Relaxed structures: BiLuO3/CaSnO3 on LaScO3(001)

Each layer is strained to the substrate's lattice, and an alloy is one ordered cell. In a superlattice, the layers' middles were held while the interfaces relaxed.

Bulk BiLuO3, strained in its (001) plane, started from a⁻a⁻c⁻ tilts (BiLuO3), relaxed in r2SCAN:
{"group": "Imma", "cell": {"a": 5.733, "b": 8.644, "c": 5.733}, "sites": [["Bi", "4e", 0, 0.25, 0.5355], ["Lu", "4a", 0, 0, 0], ["O", "4e", 0, 0.25, 0.1299], ["O", "8g", 0.25, 0.083, 0.75]]}

A superlattice of the two layers (11 Bi, 13 Ca, 11 Lu, 72 O and 13 Sn atoms), relaxed in r2SCAN:
120
Lattice="5.733 0 0 0 5.733 0 0 0 48.6547" pbc="T T T"
Lu 0.051 0.05 0.04
Sn 2.819 2.918 0.044
O 3.882 1.199 0.542
O 4.585 3.957 0.546
Bi 5.655 2.671 2.09
O 2.175 3.087 2.093
Bi 2.904 5.566 2.071
O 0.735 0.242 2.178
O 3.916 1.078 3.646
O 4.739 3.912 3.685
Lu 2.892 2.881 4.25
Lu 5.722 0.013 4.266
O 1.03 1.843 4.811
O 1.872 4.713 4.799
Bi 2.793 0.214 6.378
O 3.636 2.661 6.374
Bi 0.077 3.077 6.371
O 4.965 5.53 6.385
O 1.01 1.831 7.942
O 1.857 4.697 7.942
Lu 0 0 8.504
Lu 2.866 2.866 8.504
O 3.876 1.036 9.065
O 4.723 3.902 9.065
O 0.761 0.211 10.63
Bi 5.666 2.659 10.63
O 2.105 3.077 10.63
Bi 2.933 5.525 10.63
O 3.876 1.036 12.194
O 4.723 3.902 12.194
Lu 0 0 12.756
Lu 2.866 2.866 12.756
O 1.01 1.831 13.317
O 1.857 4.697 13.317
Bi 2.8 0.208 14.882
O 3.628 2.656 14.882
Bi 0.067 3.074 14.882
O 4.972 5.522 14.882
O 1.011 1.829 16.447
O 1.849 4.694 16.44
Lu 5.73 0 17.009
Lu 2.869 2.873 17.009
O 3.867 1.033 17.58
O 4.732 3.897 17.58
O 0.757 0.216 19.135
Bi 5.682 2.66 19.145
O 2.102 3.071 19.125
Bi 2.919 5.543 19.143
O 3.798 0.97 20.772
O 4.763 3.845 20.773
Lu 5.722 0.009 21.289
Lu 2.865 2.889 21.272
O 1.103 1.741 21.841
O 1.666 4.54 21.929
Ca 2.754 0.284 23.339
Bi 0.194 3.137 23.278
O 3.478 2.61 23.383
O 5.054 5.563 23.393
O 1.188 1.678 24.877
O 1.668 4.531 24.889
Sn 2.923 2.866 25.328
Sn 5.678 5.729 25.319
O 4.047 1.2 25.825
O 4.534 4.076 25.836
O 0.603 0.232 27.255
Ca 5.677 2.591 27.302
O 2.262 3.087 27.264
Ca 2.921 5.457 27.302
O 4.024 1.159 28.83
O 4.58 4.025 28.831
Sn 2.865 2.862 29.213
Sn 0.004 5.729 29.211
O 1.155 1.701 29.616
O 1.715 4.57 29.613
Ca 2.813 0.272 31.16
O 3.457 2.638 31.161
Ca 0.054 3.138 31.16
O 5.143 5.504 31.16
O 1.162 1.696 32.693
O 1.704 4.562 32.693
Sn 0 0 33.105
Sn 2.866 2.866 33.105
O 4.029 1.171 33.516
O 4.571 4.037 33.516
O 0.599 0.229 35.048
Ca 5.672 2.593 35.048
O 2.267 3.096 35.048
Ca 2.928 5.459 35.048
O 4.029 1.171 36.58
O 4.571 4.037 36.58
Sn 0 0 36.992
Sn 2.866 2.866 36.992
O 1.162 1.696 37.404
O 1.704 4.562 37.404
Ca 2.805 0.274 38.936
O 3.466 2.637 38.936
Ca 0.061 3.14 38.936
O 5.134 5.504 38.936
O 1.16 1.692 40.472
O 1.706 4.559 40.469
Sn 2.867 2.861 40.882
Sn 0 5.726 40.879
O 4.029 1.163 41.292
O 4.573 4.03 41.286
O 0.599 0.217 42.825
Ca 5.677 2.58 42.809
O 2.268 3.088 42.826
Ca 2.927 5.448 42.819
O 4.578 4.005 44.338
O 4.023 1.156 44.359
Sn 2.875 2.856 44.777
Sn 5.731 5.716 44.765
O 1.179 1.673 45.184
O 1.709 4.539 45.193
Ca 0.042 3.14 46.644
Ca 2.852 0.278 46.664
O 3.48 2.627 46.745
O 5.14 5.478 46.678
O 1.114 1.883 48.294
O 1.889 4.684 48.338
